Relaxed surfaces of BaSiLa4Al4Li10O20 (I-42m)

Miller indices refer to the conventional cell with roughly a = 5.2 Å, c = 33.5 Å. A slab's termination, or an adsorbate's site, needn't be the most stable one. Unless it was free, the lattice is the bulk crystal's, which may come from another functional.

A (001) slab (4 Al, 1 Ba, 4 La, 10 Li, 20 O and 1 Si atoms), relaxed in r2SCAN with the first 20 atoms held:
40
Lattice="5.2129 0 0 0 5.2129 0 0 0 32.6574" pbc="T T F"
La 0 0 12.931
Al 2.606 2.606 12.927
O 1.571 1.571 13.931
O 3.642 3.642 13.931
Li 2.606 0 14.586
Li 0 2.606 14.586
O 4.178 1.035 15.242
O 1.035 4.178 15.242
Al 0 0 16.246
La 2.606 2.606 16.242
O 1.037 1.037 17.245
O 4.176 4.176 17.245
Li 2.606 0 17.913
Li 0 2.606 17.913
O 3.648 1.565 18.57
O 1.565 3.648 18.57
La 0 0 19.567
Al 2.606 2.606 19.562
O 1.563 1.563 20.541
O 3.65 3.65 20.541
Li 2.606 0 7.883
O 3.941 0.922 8.676
O 1.272 4.291 8.676
Al 0 0 9.53
La 2.606 2.606 9.721
O 0.973 1.08 10.593
O 4.24 4.133 10.593
Li 2.606 0 11.165
Li 0 2.606 11.259
O 3.617 1.561 11.922
O 1.596 3.652 11.922
Li 0 2.606 21.245
Li 2.606 0 21.305
O 4.383 1.013 21.981
O 0.83 4.2 21.981
Si 0 0 23
Ba 2.606 2.606 22.954
O 1.141 0.702 23.937
O 4.071 4.511 23.937
Li 2.606 0 24.695

A (001) slab (4 Al, 1 Ba, 4 La, 10 Li, 20 O and 1 Si atoms), relaxed in r2SCAN:
40
Lattice="5.2129 0 0 0 5.2129 0 0 0 32.6574" pbc="T T F"
Li 0 2.606 7.835
O 3.88 1.682 8.629
O 1.332 3.531 8.629
Al 2.606 2.606 9.475
La 0 0 9.684
O 1.639 1.527 10.543
O 3.574 3.686 10.543
Li 0 2.606 11.127
Li 2.606 0 11.226
O 4.208 1.05 11.888
O 1.005 4.163 11.888
Al 0 0 12.908
La 2.606 2.606 12.852
O 1.06 1.036 13.863
O 4.153 4.176 13.863
Li 2.606 0 14.6
Li 0 2.606 14.587
O 3.531 1.686 15.325
O 1.682 3.527 15.325
Ba 0 0 16.329
Si 2.606 2.606 16.329
O 1.682 1.686 17.332
O 3.531 3.527 17.332
Li 2.606 0 18.057
Li 0 2.606 18.07
O 4.153 1.036 18.794
O 1.06 4.176 18.794
Al 0 0 19.749
La 2.606 2.606 19.806
O 1.005 1.05 20.769
O 4.208 4.163 20.769
Li 2.606 0 21.431
Li 0 2.606 21.53
O 3.574 1.527 22.115
O 1.639 3.686 22.115
La 0 0 22.974
Al 2.606 2.606 23.182
O 1.332 1.682 24.029
O 3.88 3.531 24.029
Li 0 2.606 24.822

A (100) slab (16 Al, 4 Ba, 16 La, 40 Li, 80 O and 4 Si atoms), relaxed in r2SCAN with the first 60 atoms held:
160
Lattice="5.2129 0 0 0 33.7148 0 0 0 25.7056" pbc="T T F"
Si 2.606 0 11.55
Li 0 1.743 11.55
La 2.606 3.448 11.55
Li 0 5.102 11.55
Al 2.606 6.769 11.55
Li 0 8.429 11.55
La 2.606 10.084 11.55
Li 0 11.755 11.55
Al 2.606 13.404 11.55
Li 0 15.115 11.55
Ba 2.606 16.857 11.55
Li 0 18.6 11.55
Al 2.606 20.31 11.55
Li 0 21.959 11.55
La 2.606 23.63 11.55
Li 0 25.286 11.55
Al 2.606 26.946 11.55
Li 0 28.613 11.55
La 2.606 30.267 11.55
Li 0 31.972 11.55
O 3.528 1.004 12.471
O 1.685 32.711 12.471
O 1.569 5.77 12.587
O 3.642 7.773 12.585
O 1.565 12.413 12.591
O 3.65 14.383 12.593
O 1.563 19.332 12.593
O 3.648 21.302 12.591
O 1.571 25.942 12.585
O 3.644 27.945 12.587
O 1.043 2.474 13.113
O 4.171 4.445 13.114
O 1.035 9.084 13.121
O 4.176 11.088 13.119
O 1.037 22.627 13.119
O 4.178 24.631 13.121
O 1.042 29.27 13.114
O 4.17 31.241 13.113
O 0.921 15.853 13.235
O 4.291 17.861 13.235
Ba 0 0 14.156
Li 2.606 1.743 14.156
Al 0 3.453 14.156
Li 2.606 5.102 14.156
La 0 6.773 14.156
Li 2.606 8.429 14.156
Al 0 10.088 14.156
Li 2.606 11.755 14.156
La 0 13.41 14.156
Li 2.606 15.115 14.156
Si 0 16.857 14.156
Li 2.606 18.6 14.156
La 0 20.305 14.156
Li 2.606 21.959 14.156
Al 0 23.627 14.156
Li 2.606 25.286 14.156
La 0 26.942 14.156
Li 2.606 28.613 14.156
Al 0 30.262 14.156
Li 2.606 31.972 14.156
O 1.004 2.23 8.042
O 4.529 4.852 7.973
O 0.806 8.758 7.993
O 4.514 11.549 7.958
O 0.816 15.663 7.959
O 4.397 18.052 7.959
O 0.699 22.166 7.958
O 4.407 24.957 7.993
O 0.684 28.863 7.973
O 4.209 31.485 8.042
Ba 0 0 8.578
Al 0.051 10.144 8.737
Si 0 16.857 8.706
Al 5.162 23.571 8.737
Al 0.106 3.494 8.787
Al 5.107 30.221 8.787
La 0.042 6.747 8.895
La 0.022 13.44 8.891
La 5.191 20.275 8.891
La 5.171 26.968 8.895
Li 2.988 4.695 9.014
Li 2.334 8.721 9.012
Li 2.99 11.407 9.042
Li 2.332 15.481 9.018
Li 2.88 18.234 9.018
Li 2.223 22.308 9.042
Li 2.879 24.993 9.012
Li 2.225 29.02 9.014
Li 2.423 1.946 9.083
Li 2.79 31.768 9.083
O 4.132 15.971 9.644
O 1.081 17.744 9.644
O 4.036 2.714 9.831
O 3.993 9.375 9.773
O 1.22 11.032 9.807
O 3.993 22.682 9.807
O 1.22 24.34 9.773
O 1.177 31.001 9.831
O 1.196 4.433 9.911
O 4.017 29.282 9.911
O 3.697 5.827 10.537
O 3.719 12.501 10.508
O 1.537 14.383 10.512
O 3.675 19.332 10.512
O 1.494 21.214 10.508
O 1.516 27.888 10.537
O 1.631 0.949 10.631
O 1.564 7.802 10.562
O 3.649 25.913 10.562
O 3.582 32.766 10.631
O 4.171 9.055 15.144
O 4.238 15.908 15.074
O 0.975 17.807 15.074
O 1.042 24.659 15.144
O 4.144 2.474 15.194
O 1.113 4.357 15.197
O 1.091 11.031 15.168
O 4.122 22.684 15.168
O 4.1 29.358 15.197
O 1.069 31.24 15.194
O 3.802 12.425 15.795
O 1.41 21.29 15.795
O 3.827 5.825 15.898
O 1.387 7.483 15.933
O 1.43 14.143 15.875
O 3.783 19.572 15.875
O 3.826 26.232 15.933
O 1.386 27.89 15.898
O 1.525 0.887 16.062
O 3.687 32.828 16.062
Li 5.029 14.911 16.623
Li 0.184 18.804 16.623
Li 4.939 1.377 16.687
Li 0.383 5.451 16.664
Li 4.94 8.136 16.694
Li 0.382 12.163 16.692
Li 4.831 21.552 16.692
Li 0.273 25.579 16.694
Li 4.83 28.264 16.664
Li 0.274 32.338 16.687
La 2.628 3.418 16.815
La 2.649 10.11 16.81
La 2.564 23.605 16.81
La 2.585 30.297 16.815
Al 2.712 13.364 16.919
Al 2.501 20.351 16.919
Si 2.606 0 17
Al 2.658 6.714 16.969
Al 2.555 27.001 16.969
Ba 2.606 16.857 17.128
O 3.422 1.194 17.747
O 1.908 5.308 17.748
O 3.413 8.1 17.713
O 1.923 12.005 17.732
O 3.61 14.628 17.663
O 1.603 19.087 17.663
O 3.29 21.71 17.732
O 1.8 25.615 17.713
O 3.305 28.406 17.748
O 1.791 32.52 17.747
